Relaxed surfaces of Ca2LaN (P4/nmm)

Miller indices refer to the conventional cell with roughly a = 3.8 Å, c = 15.9 Å. A slab's termination, or an adsorbate's site, needn't be the most stable one. Unless it was free, the lattice is the bulk crystal's, which may come from another functional.

A (001) slab (4 Ca, 2 La and 2 N atoms), relaxed in RPBE with the first 3 atoms held:
8
Lattice="3.8764 0 0 0 3.8764 0 0 0 28.8552" pbc="T T F"
La 0.969 0.969 12.735
N 2.907 2.907 12.79
Ca 2.907 2.907 15.27
Ca 0.969 0.969 7.873
N 0.969 0.969 10.288
La 2.907 2.907 10.351
Ca 0.969 0.969 18.152
Ca 2.907 2.907 20.956

A (001) slab with N added as an adsorbate (8 Ca, 4 La and 5 N atoms), relaxed in RPBE with the first 10 atoms held:
17
Lattice="3.8764 3.8764 0 -3.8764 3.8764 0 0 0 28.8552" pbc="T T F"
Ca -0.969 2.907 6.649
Ca 2.907 2.907 6.649
Ca 0.969 0.969 9.453
Ca 0.969 4.846 9.453
Ca -0.969 2.907 12.335
Ca 2.907 2.907 12.335
N -0.969 2.907 14.816
N 2.907 2.907 14.816
La 0.969 0.969 14.87
La 0.969 4.846 14.87
N 1.14 4.769 17.212
N -2.736 4.922 17.212
La 2.776 2.907 17.311
La -1.015 2.907 17.483
N -0.457 2.907 19.75
Ca 0.943 1.118 19.954
Ca 0.943 4.696 19.954

A (001) slab with N added as an adsorbate (8 Ca, 4 La and 5 N atoms), relaxed in RPBE with the first 12 atoms held:
17
Lattice="3.8764 3.8764 0 -3.8764 3.8764 0 0 0 28.8552" pbc="T T F"
Ca 0.969 0.969 6.623
Ca 0.969 4.846 6.623
N 0.969 0.969 9.038
N 0.969 4.846 9.038
La -0.969 2.907 9.101
La 2.907 2.907 9.101
La 0.969 0.969 11.485
N -0.969 2.907 11.54
N 2.907 2.907 11.54
La 0.969 4.846 11.485
Ca -0.969 2.907 14.02
Ca 2.907 2.907 14.02
Ca -2.904 4.846 16.786
Ca 0.947 4.846 17.196
N 0.419 4.846 19.383
Ca -0.906 3.067 19.721
Ca -0.906 6.624 19.721

A (001) slab with N added as an adsorbate (8 Ca, 4 La and 5 N atoms), relaxed in RPBE with the first 12 atoms held:
17
Lattice="3.8764 3.8764 0 -3.8764 3.8764 0 0 0 28.8552" pbc="T T F"
Ca 0.969 0.969 6.623
Ca 0.969 4.846 6.623
N 0.969 0.969 9.038
N 0.969 4.846 9.038
La -0.969 2.907 9.101
La 2.907 2.907 9.101
La 0.969 0.969 11.485
N -0.969 2.907 11.54
N 2.907 2.907 11.54
La 0.969 4.846 11.485
Ca -0.969 2.907 14.02
Ca 2.907 2.907 14.02
Ca -2.748 4.846 17.075
Ca 0.81 4.846 17.075
N -0.969 4.846 18.441
Ca -0.969 3.082 19.75
Ca -0.969 6.609 19.75
